Relaxed structures from a DFT study of these cases:
- S in place of one Al atom in the top plane of the Al/Sc-terminated Al3Sc(111) surface
- S in place of one Al atom 2.5 Å below the Al/Sc-terminated Al3Sc(111) surface
- S in place of one Al atom 4.9 Å below the Al/Sc-terminated Al3Sc(111) surface

They can include metastable forms, forms that only their symmetry keeps from distorting, and reference structures, such as a clean host or a free molecule. Many lattices were held, and may come from another functional. Learned potentials proposed many of the starting structures, and made any amorphous part.

A slab (53 Al, 1 S and 18 Sc atoms), relaxed in rev-vdW-DF2 with the first 24 atoms held:
72
Lattice="10.0212 0 0 -5.0106 8.6786 0 0 0 25.3" pbc="T T F"
Sc 3.34 0 5.5
Al 8.351 0 5.5
Al 0.835 1.446 5.5
Al 5.846 1.446 5.5
Sc -1.67 2.893 5.5
Al 3.34 2.893 5.5
Al 0.835 4.339 5.5
Al 5.846 4.339 5.5
Al -1.67 5.786 5.5
Sc 3.34 5.786 5.5
Al -4.176 7.232 5.5
Al 0.835 7.232 5.5
Al 1.67 0 7.862
Sc 6.681 0 7.862
Al -0.835 1.446 7.862
Al 4.176 1.446 7.862
Sc 1.67 2.893 7.862
Al 6.681 2.893 7.862
Al -0.835 4.339 7.862
Al 4.175 4.339 7.862
Sc -3.34 5.786 7.862
Al 1.67 5.786 7.862
Al -0.835 7.232 7.862
Al 4.175 7.232 7.862
Sc 0.004 0.002 10.236
Al 5.023 0.003 10.244
Al 7.516 1.446 10.237
Al 2.508 1.453 10.236
Al 0.01 2.896 10.24
Sc 5.01 2.897 10.235
Al -2.507 4.349 10.24
Al 2.506 4.345 10.235
Sc 0.005 5.794 10.242
Al 5.015 5.791 10.236
Al -2.501 7.236 10.235
Al 2.502 7.244 10.244
Sc 3.343 0.002 12.615
Al 8.342 0.002 12.602
Al 0.839 1.436 12.616
Al 5.853 1.439 12.602
Sc -1.666 2.899 12.599
Al 3.348 2.89 12.611
Al 0.843 4.34 12.6
Al 5.836 4.337 12.616
Al -1.673 5.792 12.599
Sc 3.342 5.789 12.615
Al 0.837 7.236 12.642
Al 5.84 7.237 12.611
Sc 1.682 2.896 14.941
Sc -3.344 5.797 14.941
Sc 6.709 0.049 15.045
Al 4.168 1.419 15.021
Al -0.802 1.468 14.951
Al 6.684 2.932 14.951
Al -0.85 4.314 14.989
Al 1.688 5.787 15.003
Al -0.843 7.248 15.003
Al 4.156 7.212 15.021
Al 4.158 4.362 15.058
Al -3.311 8.675 15.058
Sc 9.837 0.018 17.315
Sc 5.119 2.742 17.315
Sc -0.053 5.694 17.283
Al 2.499 1.361 17.517
Al 0.019 2.897 17.478
Al -2.511 4.358 17.478
Al 4.941 5.736 17.518
Al 2.412 7.018 17.49
Al -0.138 8.492 17.49
S 7.193 0.885 17.637
Al 2.527 4.219 17.582
Al -2.619 7.191 17.581

A slab (53 Al, 1 S and 18 Sc atoms), relaxed in rev-vdW-DF2 with the first 24 atoms held:
72
Lattice="10.0212 0 0 -5.0106 8.6786 0 0 0 25.3" pbc="T T F"
Sc 3.34 0 5.5
Al 8.351 0 5.5
Al 0.835 1.446 5.5
Al 5.846 1.446 5.5
Sc -1.67 2.893 5.5
Al 3.34 2.893 5.5
Al 0.835 4.339 5.5
Al 5.846 4.339 5.5
Al -1.67 5.786 5.5
Sc 3.34 5.786 5.5
Al -4.176 7.232 5.5
Al 0.835 7.232 5.5
Al 1.67 0 7.862
Sc 6.681 0 7.862
Al -0.835 1.446 7.862
Al 4.176 1.446 7.862
Sc 1.67 2.893 7.862
Al 6.681 2.893 7.862
Al -0.835 4.339 7.862
Al 4.175 4.339 7.862
Sc -3.34 5.786 7.862
Al 1.67 5.786 7.862
Al -0.835 7.232 7.862
Al 4.175 7.232 7.862
Sc 0.005 0 10.228
Al 5.024 0.003 10.243
Al 7.518 1.449 10.232
Al 2.508 1.452 10.236
Al 0.011 2.896 10.239
Sc 5.009 2.897 10.228
Al 2.506 4.345 10.236
Al -2.508 4.35 10.239
Sc 0.004 5.793 10.245
Al 5.014 5.791 10.236
Al -2.5 7.236 10.236
Al 2.501 7.245 10.243
Sc 3.347 0.001 12.616
Al 8.343 0.003 12.592
Al 0.848 1.441 12.599
Al 5.853 1.441 12.592
Sc -1.664 2.903 12.604
Al 3.35 2.892 12.609
Al 0.846 4.343 12.606
Al 5.835 4.348 12.599
Al -1.672 5.797 12.606
Sc 3.338 5.792 12.616
Al 0.841 7.241 12.641
Al 5.84 7.239 12.609
Al -0.778 1.471 14.902
Sc 1.685 2.896 14.943
Al 6.674 2.954 14.902
Sc -3.344 5.8 14.943
Al 1.7 0.003 15.05
Sc 6.718 0.064 15.039
Al 4.173 1.428 15.017
Al -0.844 4.323 15.012
Al 4.163 4.367 15.05
Al 1.698 5.794 15.01
Al 4.161 7.22 15.017
Al -0.842 7.26 15.01
Sc 9.835 0.078 17.294
Sc 5.172 2.77 17.294
Sc -0.015 5.759 17.304
S 7.392 1.224 17.469
Al 2.505 1.41 17.52
Al 0.056 2.963 17.513
Al -2.47 4.418 17.51
Al 4.98 5.767 17.52
Al 2.448 7.069 17.492
Al -0.114 8.546 17.493
Al 2.573 4.277 17.576
Al -2.593 7.258 17.576

A slab (53 Al, 1 S and 18 Sc atoms), relaxed in rev-vdW-DF2 with the first 24 atoms held:
72
Lattice="10.0212 0 0 -5.0106 8.6786 0 0 0 25.3" pbc="T T F"
Sc 3.34 0 5.5
Al 8.351 0 5.5
Al 0.835 1.446 5.5
Al 5.846 1.446 5.5
Sc -1.67 2.893 5.5
Al 3.34 2.893 5.5
Al 0.835 4.339 5.5
Al 5.846 4.339 5.5
Al -1.67 5.786 5.5
Sc 3.34 5.786 5.5
Al -4.176 7.232 5.5
Al 0.835 7.232 5.5
Al 1.67 0 7.862
Sc 6.681 0 7.862
Al -0.835 1.446 7.862
Al 4.176 1.446 7.862
Sc 1.67 2.893 7.862
Al 6.681 2.893 7.862
Al -0.835 4.339 7.862
Al 4.175 4.339 7.862
Sc -3.34 5.786 7.862
Al 1.67 5.786 7.862
Al -0.835 7.232 7.862
Al 4.175 7.232 7.862
Sc -0.001 0.001 10.236
Al 5.021 0.004 10.243
Al 7.518 1.449 10.239
Al 2.506 1.455 10.235
Al 0.008 2.895 10.241
Sc 5.016 2.892 10.242
Al -2.51 4.349 10.244
Al 2.511 4.345 10.227
Sc 0.004 5.794 10.239
Al 5.019 5.788 10.238
Al -2.504 7.236 10.229
Al 2.504 7.243 10.246
Sc 3.339 0.006 12.607
Al 8.342 0.008 12.616
Al 0.822 1.431 12.615
Al 5.855 1.438 12.621
Sc -1.673 2.907 12.62
Al 3.338 2.893 12.592
Al 0.842 4.341 12.582
Al 5.833 4.32 12.639
Al -1.684 5.795 12.593
Sc 3.351 5.784 12.614
Al -4.173 7.227 12.594
Al 0.836 7.229 12.628
Sc 1.676 2.9 14.908
Al -0.806 4.37 14.921
Al 1.692 0.006 15.017
Sc 6.697 0.013 15.044
Al 4.182 1.445 15.001
Al -0.853 1.508 15.018
Al 1.699 5.775 14.983
Sc 6.67 5.793 14.965
Al -0.867 7.258 14.981
Al 4.172 7.259 14.974
Al 6.721 2.903 15.068
Al 4.147 4.379 15.055
Sc 9.931 0.016 17.298
Sc -0.028 5.775 17.252
Sc 4.956 2.843 17.353
Al 0.016 2.928 17.422
Al -2.407 4.335 17.421
Al 2.433 4.313 17.437
Al 2.512 7.058 17.418
Al -2.547 7.242 17.444
Al -0.162 8.61 17.384
Al 2.418 1.401 17.46
Al 4.96 5.825 17.538
S 5.968 4.278 19.063

A slab (53 Al, 1 S and 18 Sc atoms), relaxed in rev-vdW-DF2 with the first 24 atoms held:
72
Lattice="10.0212 0 0 -5.0106 8.6786 0 0 0 25.3" pbc="T T F"
Sc 3.34 0 5.5
Al 8.351 0 5.5
Al 0.835 1.446 5.5
Al 5.846 1.446 5.5
Sc -1.67 2.893 5.5
Al 3.34 2.893 5.5
Al 0.835 4.339 5.5
Al 5.846 4.339 5.5
Al -1.67 5.786 5.5
Sc 3.34 5.786 5.5
Al -4.176 7.232 5.5
Al 0.835 7.232 5.5
Al 1.67 0 7.862
Sc 6.681 0 7.862
Al -0.835 1.446 7.862
Al 4.176 1.446 7.862
Sc 1.67 2.893 7.862
Al 6.681 2.893 7.862
Al -0.835 4.339 7.862
Al 4.175 4.339 7.862
Sc -3.34 5.786 7.862
Al 1.67 5.786 7.862
Al -0.835 7.232 7.862
Al 4.175 7.232 7.862
Sc 0.002 0.005 10.242
Al 5.028 0.013 10.241
Al 2.49 1.468 10.25
Al -0.005 2.894 10.245
Sc 5.014 2.897 10.242
Al -2.501 4.335 10.245
Al 2.516 4.344 10.225
Sc 0.008 5.799 10.227
Al 5.038 5.783 10.25
Al -2.507 7.243 10.225
Al 2.508 7.253 10.241
Al 7.528 1.468 10.258
Al 0.891 4.356 12.516
Al -1.683 5.842 12.516
Sc 3.326 0.019 12.603
Al 8.349 0.004 12.609
Al 0.813 1.444 12.637
Al 5.85 1.447 12.609
Al 3.333 2.894 12.632
Al 5.855 4.319 12.638
Sc 3.364 5.783 12.603
Al -4.17 7.227 12.632
Al 0.838 7.237 12.603
Sc -1.637 2.95 12.767
Sc 1.655 8.653 14.948
Al 4.09 1.448 15.028
Sc 1.488 2.968 14.958
S -0.908 4.213 14.985
Al 4.166 4.323 15.022
Sc -3.184 5.665 14.958
Al 1.814 5.828 14.973
Al 4.219 7.159 15.028
Al -0.871 7.378 14.973
Al -3.351 8.662 15.022
Al 9.14 1.333 15.086
Al 6.606 2.797 15.086
Sc -0.104 5.606 16.998
Sc 4.949 2.834 17.337
Sc 4.99 8.596 17.337
Al 2.469 1.37 17.505
Al 2.436 4.305 17.463
Al 4.962 5.716 17.505
Al 2.472 7.12 17.486
Al -2.5 7.156 17.463
Al -0.081 8.594 17.486
Al 7.465 1.358 17.606
Al -0.044 2.741 17.677
Al 7.406 4.225 17.678

A slab (53 Al, 1 S and 18 Sc atoms), relaxed in rev-vdW-DF2 with the first 24 atoms held:
72
Lattice="10.0212 0 0 -5.0106 8.6786 0 0 0 25.3" pbc="T T F"
Sc 3.34 0 5.5
Al 8.351 0 5.5
Al 0.835 1.446 5.5
Al 5.846 1.446 5.5
Sc -1.67 2.893 5.5
Al 3.34 2.893 5.5
Al 0.835 4.339 5.5
Al 5.846 4.339 5.5
Al -1.67 5.786 5.5
Sc 3.34 5.786 5.5
Al -4.176 7.232 5.5
Al 0.835 7.232 5.5
Al 1.67 0 7.862
Sc 6.681 0 7.862
Al -0.835 1.446 7.862
Al 4.176 1.446 7.862
Sc 1.67 2.893 7.862
Al 6.681 2.893 7.862
Al -0.835 4.339 7.862
Al 4.175 4.339 7.862
Sc -3.34 5.786 7.862
Al 1.67 5.786 7.862
Al -0.835 7.232 7.862
Al 4.175 7.232 7.862
Sc 10.009 0.003 10.229
Al 2.501 1.45 10.237
Al -2.455 4.365 10.161
Sc 0.009 5.777 10.229
Al 5.008 5.843 10.162
Al -2.503 7.236 10.23
Al 0.005 8.676 10.237
Al 7.497 1.447 10.25
Al 0.012 2.885 10.259
Al 2.515 4.323 10.25
Al 2.493 7.238 10.26
Sc 5.044 2.951 10.371
Al 5.824 1.301 12.64
Al 0.77 1.442 12.608
Al 3.227 2.802 12.64
Sc 8.203 2.935 12.62
Al 0.82 4.301 12.605
S 5.819 4.292 12.599
Sc 3.452 5.678 12.621
Al -1.583 5.818 12.568
Al 0.864 7.173 12.609
Al -4.19 7.324 12.568
Sc -1.687 8.65 12.617
Al 3.315 8.646 12.606
Sc 6.599 5.643 14.744
Al 4.132 1.371 15.049
Al 9.152 1.405 14.985
Sc 1.62 2.844 14.954
Al -0.905 4.282 15.006
Al 1.652 5.735 14.985
Al 4.161 7.143 15.005
Al -0.889 7.199 15.016
Al -3.342 8.616 15.017
Sc 1.653 8.611 14.954
Al 6.703 2.768 15.143
Al 4.057 4.296 15.143
Sc 4.975 2.83 17.341
Sc -0.031 5.732 17.285
Sc 4.98 8.624 17.286
Al 2.476 1.366 17.493
Al -0.069 2.847 17.465
Al 7.486 4.295 17.502
Al 4.986 5.738 17.503
Al 2.5 7.149 17.465
Al -2.546 7.162 17.502
Al -0.055 8.613 17.49
Al 7.489 1.393 17.563
Al 2.472 4.288 17.564
